Relaxed structures from a DFT study of gaseous Mo(C2H4)(CO); name: carbonyl(ethylene)molybdenum

They can include metastable forms and fragments. An ion may have rearranged or come apart. Learned potentials proposed many of the starting structures.

The neutral form of Mo(C2H4)(CO) (3 C, 4 H, 1 Mo and 1 O atoms, quintet), relaxed in ωB97X-D3(BJ):
9
pbc="F F F"
Mo -0.792 -0.246 -0.334
C 0.73 0.718 0.93
C 1.385 -0.039 -0.074
H 0.677 1.801 0.848
H 0.684 0.344 1.951
H 1.834 0.463 -0.928
H 1.841 -0.994 0.175
C -2.674 -0.857 -1.085
O -3.686 -1.19 -1.483

The cation of Mo(C2H4)(CO) (3 C, 4 H, 1 Mo and 1 O atoms, charge +1, sextet), relaxed in ωB97X-D3(BJ):
9
pbc="F F F"
Mo -0.907 -0.288 -0.363
C 0.933 0.755 0.98
C 1.546 0.044 0.012
H 0.716 1.813 0.853
H 0.747 0.328 1.963
H 1.846 0.507 -0.925
H 1.874 -0.979 0.184
C -2.88 -0.927 -1.153
O -3.874 -1.252 -1.551

The anion of Mo(C2H4)(CO) (3 C, 4 H, 1 Mo and 1 O atoms, charge -1, doublet), relaxed in ωB97X-D3(BJ):
9
pbc="F F F"
Mo -0.375 -1.489 0.14
C 0.211 0.361 0.957
C 1.016 0.047 -0.234
H -0.47 1.209 0.909
H 0.716 0.285 1.927
H 0.898 0.674 -1.116
H 2.06 -0.239 -0.061
C -1.649 -0.736 -0.923
O -2.406 -0.112 -1.601
